Relaxed structures: P63/mmc K3Bi(0001) on Pnma Sr2Ge(100)

3 cells of K3Bi(0001) on 2 of Sr2Ge(100), with [01-10] along [010]; the film is strained by +4.1% and −3.1% in the plane and +0.1% along its normal. The learned potential PET-MAD placed the film on the substrate, for up to three pairs of terminations. DFT then relaxed up to 6 Å on each side of the interface, with the rest of the substrate held and the rest of the film rigid, and the same atoms of each slab alone.

The interface (15 Bi, 24 Ge, 45 K and 48 Sr atoms), relaxed in r2SCAN+rVV10:
132
Lattice="-10.2805 0 0 -5.1402 -9.5694 0 0 0 64" pbc="T T F"
Sr -8.994 -1.841 6.947
Sr -3.854 -1.841 6.947
Sr -8.996 -5.787 7.429
Sr -3.856 -5.787 7.429
Ge -11.565 -3.706 8.177
Ge -6.424 -3.706 8.177
Ge -14.133 -8.588 8.65
Ge -8.993 -8.588 8.65
Sr -6.422 -0.573 9.301
Sr -1.282 -0.573 9.301
Sr -11.559 -6.454 10.277
Sr -6.419 -6.454 10.277
Sr -8.991 -3.097 10.639
Sr -3.851 -3.097 10.639
Sr -14.136 -8.824 11.805
Sr -8.996 -8.824 11.805
Ge -6.425 -0.974 12.506
Ge -1.285 -0.974 12.506
Ge -8.995 -5.759 12.563
Ge -3.855 -5.759 12.563
Sr -11.566 -4.032 13.33
Sr -6.425 -4.032 13.33
Sr -11.566 -7.893 14.411
Sr -6.425 -7.893 14.411
Sr -8.995 -1.677 14.713
Sr -3.855 -1.677 14.713
Sr -8.995 -5.537 15.794
Sr -3.855 -5.537 15.794
Ge -14.136 -8.595 16.618
Ge -8.995 -8.595 16.618
Ge -11.566 -3.81 16.561
Ge -6.425 -3.81 16.561
Sr -6.425 -0.753 17.385
Sr -1.285 -0.753 17.385
Sr -11.566 -6.461 18.466
Sr -6.425 -6.461 18.466
Sr -8.995 -3.108 18.768
Sr -3.855 -3.108 18.768
Sr -14.136 -8.817 19.849
Sr -8.995 -8.817 19.849
Ge -6.425 -0.974 20.616
Ge -1.285 -0.974 20.616
Ge -8.995 -5.759 20.673
Ge -3.855 -5.759 20.673
Sr -11.566 -4.032 21.44
Sr -6.425 -4.032 21.44
Sr -11.566 -7.893 22.521
Sr -6.425 -7.893 22.521
Sr -8.995 -1.677 22.823
Sr -3.855 -1.677 22.823
Sr -8.995 -5.537 23.904
Sr -3.855 -5.537 23.904
Ge -14.136 -8.595 24.728
Ge -8.995 -8.595 24.728
Ge -11.566 -3.81 24.671
Ge -6.425 -3.81 24.671
Sr -1.29 -0.752 25.441
Sr -6.422 -0.802 25.511
Sr -11.543 -6.467 26.601
Sr -6.449 -6.339 26.638
Sr -3.72 -3.159 27.039
Sr -9.134 -3.136 27.037
Sr -14.148 -8.877 27.847
Sr -8.988 -8.896 27.88
Ge -1.275 -1.107 28.637
Ge -6.428 -0.791 28.71
Ge -8.985 -5.825 28.94
Ge -3.916 -5.829 29.039
Sr -6.425 -3.706 29.814
Sr -11.568 -4.007 30.04
Sr -6.413 -7.917 30.3
Sr -11.612 -7.549 30.455
K -3.792 -1.342 31.249
K -8.934 -1.108 31.212
K -8.464 -5.668 32.253
K -4.535 -5.701 32.715
Bi -6.553 -2.73 33.471
Bi -6.574 -8.871 33.55
Bi -11.548 -5.746 33.576
K -10.058 -9.006 34.237
K -10.048 -2.552 34.332
K -13.577 -8.624 35.055
K -3.288 -2.902 35.111
K -7.83 -5.802 35.442
K -6.545 -8.977 37.107
K -11.685 -5.787 37.107
K -6.545 -2.598 37.107
Bi -13.45 -8.977 38.928
K -9.978 -8.977 38.929
Bi -8.31 -5.787 38.928
K -4.838 -5.787 38.929
K -9.978 -2.597 38.929
Bi -3.169 -2.597 38.928
K -6.546 -8.977 40.748
K -11.686 -5.787 40.748
K -6.546 -2.597 40.748
K -13.382 -8.977 42.543
K -8.241 -5.787 42.543
K -3.101 -2.598 42.543
K -9.95 -8.978 44.361
Bi -6.475 -8.978 44.363
Bi -11.615 -5.788 44.363
K -4.809 -5.788 44.361
K -9.95 -2.598 44.361
Bi -6.475 -2.598 44.363
K -13.381 -8.977 46.183
K -8.241 -5.787 46.183
K -3.101 -2.598 46.183
K -6.545 -8.977 47.98
K -11.685 -5.787 47.98
K -6.545 -2.598 47.98
Bi -13.45 -8.977 49.801
K -9.978 -8.977 49.801
Bi -8.31 -5.787 49.801
K -4.838 -5.787 49.801
K -9.978 -2.597 49.801
Bi -3.169 -2.597 49.801
K -6.546 -8.977 51.621
K -11.686 -5.787 51.621
K -6.546 -2.597 51.621
K -13.343 -8.976 53.415
K -8.203 -5.786 53.415
K -3.063 -2.596 53.415
K -9.882 -8.971 55.224
K -4.742 -5.782 55.224
K -9.882 -2.592 55.224
Bi -6.402 -8.972 55.31
Bi -11.542 -5.782 55.31
Bi -6.402 -2.592 55.31
K -13.386 -8.97 57.085
K -8.246 -5.781 57.085
K -3.105 -2.591 57.085

The strained slab of P63/mmc K3Bi(0001) alone (15 Bi and 45 K atoms), relaxed in r2SCAN+rVV10:
60
Lattice="-10.2805 0 0 -5.1402 -9.5694 0 0 0 40.32" pbc="T T F"
K -8.55 -5.103 7.428
K -8.615 -0.12 7.406
K -2.804 -2.603 7.563
K -9.919 -8.899 8.952
K -4.77 -5.867 8.999
Bi -6.463 -2.591 9.213
Bi -6.429 -9.086 9.365
Bi -11.556 -5.667 9.362
K -9.892 -2.597 10.2
K -13.253 -8.786 11.072
K -8.141 -5.999 11.081
K -3.266 -2.585 11.13
K -6.561 -8.981 12.936
K -11.701 -5.791 12.936
K -6.561 -2.602 12.936
Bi -13.466 -8.981 14.757
K -9.994 -8.981 14.757
Bi -8.326 -5.791 14.757
K -4.854 -5.791 14.757
K -9.994 -2.601 14.757
Bi -3.185 -2.601 14.757
K -6.562 -8.981 16.577
K -11.702 -5.791 16.577
K -6.562 -2.601 16.577
K -13.398 -8.981 18.372
K -8.257 -5.791 18.372
K -3.117 -2.602 18.372
K -9.966 -8.982 20.19
Bi -6.491 -8.982 20.192
Bi -11.631 -5.792 20.192
K -4.825 -5.792 20.19
K -9.966 -2.602 20.19
Bi -6.491 -2.602 20.192
K -13.397 -8.981 22.012
K -8.257 -5.791 22.012
K -3.117 -2.601 22.012
K -6.561 -8.981 23.808
K -11.701 -5.791 23.808
K -6.561 -2.602 23.808
Bi -13.466 -8.981 25.63
K -9.994 -8.981 25.63
Bi -8.326 -5.791 25.63
K -4.854 -5.791 25.63
K -9.994 -2.601 25.63
Bi -3.185 -2.601 25.63
K -6.562 -8.981 27.449
K -11.702 -5.791 27.449
K -6.562 -2.601 27.449
K -13.359 -8.98 29.244
K -8.219 -5.79 29.244
K -3.079 -2.6 29.244
K -9.898 -8.975 31.053
Bi -6.418 -8.976 31.139
Bi -11.558 -5.786 31.139
K -4.758 -5.785 31.053
K -9.898 -2.596 31.053
Bi -6.418 -2.596 31.139
K -13.402 -8.974 32.914
K -8.262 -5.785 32.914
K -3.121 -2.595 32.914
